Relaxed structures: P42/nmc HfO2(100) on I-42m NiSi3P4(102)

4 cells of HfO2(100) on 1 of NiSi3P4(102), with [001] along [010]; the film is strained by +2.4% and +0.1% in the plane and −1.2% along its normal. The learned potential PET-MAD placed the film on the substrate, for up to three pairs of terminations. DFT then relaxed up to 6 Å on each side of the interface, with the rest of the substrate held and the rest of the film rigid, and the same atoms of each slab alone.

The interface (44 Hf, 13 Ni, 88 O, 52 P and 39 Si atoms), relaxed in r2SCAN+rVV10:
236
Lattice="5.1548 0 0 0 14.6 0 0 0 56" pbc="T T F"
P 1.194 1.849 6.791
P 1.347 5.435 7.374
P 1.139 9.335 7.463
P 1.273 12.862 7.545
Si 0.593 3.485 8.101
Ni 0.561 7.343 8.096
Si 0.567 0.312 8.18
Si 0.396 11.055 8.647
Ni 2.15 1.862 9.095
Si 2.522 5.512 9.214
P 3.929 7.311 9.249
Si 2.401 8.995 9.226
P 3.768 0.256 9.31
P 3.755 3.537 9.281
Si 2.579 12.913 9.34
P 3.577 10.94 9.555
Ni 0.059 11.024 11.02
P 1.27 1.906 11.113
Si 5.077 3.7 11.113
Si 0.009 7.294 11.144
Si 5.069 0.112 11.155
P 1.344 5.462 11.218
P 1.24 9.179 11.17
P 1.217 12.854 11.179
P 3.91 11.01 12.899
Si 2.577 1.87 12.976
P 3.823 3.772 12.961
Ni 2.577 5.52 12.976
P 3.823 7.268 12.991
Si 2.577 9.17 12.976
Si 2.577 12.82 12.976
P 3.91 0.03 13.052
P 1.332 5.53 14.724
Ni 0 0.04 14.801
P 1.245 1.788 14.816
Si 0 3.69 14.801
Si 0 7.34 14.801
Si 0 10.99 14.801
P 1.245 12.892 14.786
P 1.332 9.15 14.877
P 3.91 0.05 16.549
Si 2.577 1.86 16.626
Si 2.577 5.51 16.626
P 3.823 7.412 16.611
Ni 2.577 9.16 16.626
P 3.823 10.908 16.641
Si 2.577 12.81 16.626
P 3.91 3.67 16.702
P 1.245 1.932 18.436
P 1.332 9.17 18.374
Si 0 0.03 18.451
Ni 0 3.68 18.451
P 1.245 5.428 18.466
Si 0 7.33 18.451
Si 0 10.98 18.451
P 1.332 12.79 18.527
P 3.91 3.69 20.199
Si 2.577 1.85 20.276
Si 2.577 5.5 20.276
Si 2.577 9.15 20.276
P 3.823 11.052 20.261
Ni 2.577 12.8 20.276
P 3.823 14.548 20.291
P 3.91 7.31 20.352
P 1.332 12.81 22.024
Si 0 0.02 22.101
Si 0 3.67 22.101
P 1.245 5.572 22.086
Ni 0 7.32 22.101
P 1.245 9.068 22.116
Si 0 10.97 22.101
P 1.332 1.83 22.177
P 3.91 7.33 23.849
P 3.823 0.092 23.911
Ni 2.577 1.84 23.926
P 3.823 3.588 23.941
Si 2.577 5.49 23.926
Si 2.577 9.14 23.926
Si 2.577 12.79 23.926
P 3.91 10.95 24.002
P 1.32 1.868 25.666
Si 0.049 7.277 25.721
P 1.227 9.228 25.711
Si 5.143 0.026 25.783
Si 5.092 3.647 25.829
P 1.354 5.426 25.821
Ni 5.144 10.969 25.762
P 1.241 12.715 25.761
Si 2.673 9.126 27.441
Ni 2.667 5.462 27.519
P 3.866 7.22 27.542
P 3.925 10.999 27.528
Si 2.509 1.876 27.608
Si 2.529 12.797 27.601
P 3.834 0.021 27.701
P 3.903 3.674 27.75
P 1.336 5.565 29.193
Si 0.022 7.297 29.347
P 1.405 9.093 29.314
Si 0.068 10.944 29.404
P 1.228 12.854 29.425
P 1.295 1.686 29.503
Ni 4.926 14.597 29.506
Si 0.253 3.679 29.803
O 4.257 7.402 30.739
O 4.008 3.574 30.844
O 4.422 10.762 30.871
O 1.27 3.935 31.338
Hf 3.266 1.517 31.352
Hf 2.792 5.339 31.356
O 4.404 14.355 31.419
Hf 3.022 9.029 31.518
Hf 2.958 12.798 31.477
O 1.949 7.23 31.714
O 2.046 10.862 31.708
O 1.991 14.579 31.865
O 4.542 5.469 32.988
O 4.566 8.99 33.024
O 4.817 1.712 33.058
O 2.328 2.262 33.052
O 4.457 12.456 33.11
Hf 0.608 3.552 33.23
Hf 0.58 7.157 33.201
Hf 0.645 10.801 33.151
Hf 0.417 14.328 33.156
O 1.971 5.293 33.273
O 1.95 9.034 33.315
O 1.829 12.673 33.328
O 4.076 14.437 34.844
O 1.505 0.18 34.884
Hf 3.1 1.74 34.887
O 4.227 3.584 34.89
Hf 3.161 5.357 34.94
Hf 3.141 12.568 34.936
O 1.643 3.538 35.018
O 1.607 7.169 34.952
O 4.179 7.204 34.955
Hf 3.149 8.998 34.977
O 4.179 10.792 35.002
O 1.614 10.852 34.97
O 2.111 1.736 36.71
O 4.704 1.736 36.712
Hf 0.549 3.56 36.711
O 2.111 5.386 36.71
O 4.704 5.386 36.712
Hf 0.549 7.21 36.711
O 2.111 9.036 36.71
O 4.704 9.036 36.712
Hf 0.549 10.86 36.711
O 2.111 12.686 36.71
O 4.704 12.685 36.712
Hf 0.549 14.51 36.711
Hf 3.155 1.732 38.472
O 1.594 3.552 38.472
O 4.155 3.556 38.472
Hf 3.155 5.382 38.472
O 1.594 7.202 38.472
O 4.155 7.206 38.472
Hf 3.155 9.032 38.472
O 1.594 10.852 38.472
O 4.155 10.856 38.472
Hf 3.155 12.682 38.472
O 1.594 14.502 38.472
O 4.155 14.506 38.472
O 2.111 1.736 40.232
O 4.704 1.736 40.234
Hf 0.549 3.56 40.233
O 2.111 5.386 40.232
O 4.704 5.386 40.234
Hf 0.549 7.21 40.233
O 2.111 9.036 40.232
O 4.704 9.036 40.234
Hf 0.549 10.86 40.233
O 2.111 12.686 40.232
O 4.704 12.685 40.234
Hf 0.549 14.51 40.233
Hf 3.155 1.732 41.994
O 1.594 3.552 41.994
O 4.155 3.556 41.994
Hf 3.155 5.382 41.994
O 1.594 7.202 41.994
O 4.155 7.206 41.994
Hf 3.155 9.032 41.994
O 1.594 10.852 41.994
O 4.155 10.856 41.994
Hf 3.155 12.682 41.994
O 1.594 14.502 41.994
O 4.155 14.506 41.994
O 2.111 1.736 43.754
O 4.704 1.736 43.756
Hf 0.549 3.56 43.755
O 2.111 5.386 43.754
O 4.704 5.386 43.756
Hf 0.549 7.21 43.755
O 2.111 9.036 43.754
O 4.704 9.036 43.756
Hf 0.549 10.86 43.755
O 2.111 12.686 43.754
O 4.704 12.685 43.756
Hf 0.549 14.51 43.755
Hf 3.209 1.74 45.413
O 4.114 3.563 45.398
Hf 3.209 5.39 45.413
O 4.114 7.213 45.398
Hf 3.209 9.04 45.413
O 4.114 10.863 45.398
Hf 3.209 12.69 45.413
O 4.114 14.513 45.398
O 1.562 3.557 45.567
O 1.562 7.207 45.567
O 1.562 10.857 45.567
O 1.562 14.507 45.567
O 2.328 1.734 47.309
O 4.958 1.736 47.335
O 2.328 5.384 47.309
O 4.958 5.386 47.335
O 2.328 9.034 47.309
O 4.958 9.036 47.335
O 2.328 12.684 47.309
O 4.958 12.686 47.335
Hf 0.973 3.559 47.586
Hf 0.973 7.21 47.586
Hf 0.973 10.86 47.586
Hf 0.973 14.509 47.586
Hf 3.606 1.737 48.84
Hf 3.606 5.387 48.84
Hf 3.606 9.037 48.84
Hf 3.606 12.687 48.84
O 2.303 3.558 49.107
O 2.303 7.208 49.107
O 2.303 10.858 49.107
O 2.303 14.508 49.107
O 4.718 3.561 49.156
O 4.718 7.211 49.156
O 4.718 10.861 49.156
O 4.718 14.511 49.156

The strained slab of P42/nmc HfO2(100) alone (44 Hf and 88 O atoms), relaxed in r2SCAN+rVV10:
132
Lattice="5.1548 0 0 0 14.6 0 0 0 32" pbc="T T F"
O 2.25 3.533 7.135
O 4.666 3.553 7.093
O 2.25 7.208 7.136
O 4.666 7.187 7.093
O 2.25 10.834 7.136
O 4.666 10.852 7.093
O 2.249 14.507 7.136
O 4.665 14.487 7.093
Hf 3.54 1.72 7.405
Hf 3.556 5.37 7.405
Hf 3.541 9.02 7.405
Hf 3.555 12.67 7.405
Hf 0.914 3.544 8.655
Hf 0.914 7.196 8.655
Hf 0.914 10.844 8.655
Hf 0.914 14.496 8.655
O 2.259 1.721 8.929
O 4.892 1.72 8.907
O 2.261 5.371 8.918
O 4.892 5.37 8.918
O 2.26 9.021 8.929
O 4.892 9.02 8.907
O 2.26 12.671 8.918
O 4.892 12.669 8.918
O 1.511 3.55 10.67
O 1.511 7.194 10.67
O 1.51 10.85 10.67
O 1.511 14.494 10.67
Hf 3.153 1.717 10.82
O 4.062 3.543 10.835
Hf 3.151 5.367 10.816
O 4.063 7.194 10.835
Hf 3.153 9.017 10.82
O 4.062 10.843 10.835
Hf 3.151 12.667 10.816
O 4.063 14.494 10.835
O 2.05 1.72 12.477
O 4.643 1.72 12.479
Hf 0.488 3.544 12.478
O 2.05 5.371 12.477
O 4.643 5.37 12.479
Hf 0.488 7.194 12.478
O 2.05 9.021 12.477
O 4.643 9.02 12.479
Hf 0.488 10.844 12.478
O 2.05 12.671 12.477
O 4.643 12.67 12.479
Hf 0.488 14.494 12.478
Hf 3.093 1.716 14.239
O 1.532 3.536 14.239
O 4.094 3.54 14.239
Hf 3.093 5.366 14.239
O 1.532 7.186 14.239
O 4.094 7.19 14.239
Hf 3.093 9.016 14.239
O 1.532 10.836 14.239
O 4.094 10.84 14.239
Hf 3.093 12.666 14.239
O 1.532 14.486 14.239
O 4.094 14.49 14.239
O 2.05 1.72 15.999
O 4.643 1.72 16.001
Hf 0.488 3.544 16
O 2.05 5.371 15.999
O 4.643 5.37 16.001
Hf 0.488 7.194 16
O 2.05 9.021 15.999
O 4.643 9.02 16.001
Hf 0.488 10.844 16
O 2.05 12.671 15.999
O 4.643 12.67 16.001
Hf 0.488 14.494 16
Hf 3.093 1.716 17.761
O 1.532 3.536 17.761
O 4.094 3.54 17.761
Hf 3.093 5.366 17.761
O 1.532 7.186 17.761
O 4.094 7.19 17.761
Hf 3.093 9.016 17.761
O 1.532 10.836 17.761
O 4.094 10.84 17.761
Hf 3.093 12.666 17.761
O 1.532 14.486 17.761
O 4.094 14.49 17.761
O 2.05 1.72 19.521
O 4.643 1.72 19.523
Hf 0.488 3.544 19.522
O 2.05 5.371 19.521
O 4.643 5.37 19.523
Hf 0.488 7.194 19.522
O 2.05 9.021 19.521
O 4.643 9.02 19.523
Hf 0.488 10.844 19.522
O 2.05 12.671 19.521
O 4.643 12.67 19.523
Hf 0.488 14.494 19.522
Hf 3.148 1.724 21.18
O 4.053 3.547 21.165
Hf 3.148 5.374 21.18
O 4.053 7.197 21.165
Hf 3.148 9.024 21.18
O 4.053 10.847 21.165
Hf 3.148 12.674 21.18
O 4.053 14.497 21.165
O 1.5 3.541 21.334
O 1.5 7.191 21.334
O 1.5 10.841 21.334
O 1.5 14.491 21.334
O 2.267 1.718 23.076
O 4.896 1.72 23.102
O 2.267 5.368 23.076
O 4.896 5.37 23.102
O 2.267 9.018 23.076
O 4.896 9.02 23.102
O 2.267 12.668 23.076
O 4.896 12.67 23.102
Hf 0.912 3.544 23.353
Hf 0.912 7.194 23.353
Hf 0.912 10.844 23.353
Hf 0.912 14.494 23.353
Hf 3.544 1.721 24.607
Hf 3.544 5.371 24.607
Hf 3.544 9.021 24.607
Hf 3.544 12.671 24.607
O 2.242 3.543 24.874
O 4.656 3.545 24.924
O 2.242 7.192 24.874
O 4.656 7.195 24.924
O 2.242 10.842 24.874
O 4.656 10.845 24.924
O 2.242 14.492 24.874
O 4.656 14.495 24.924
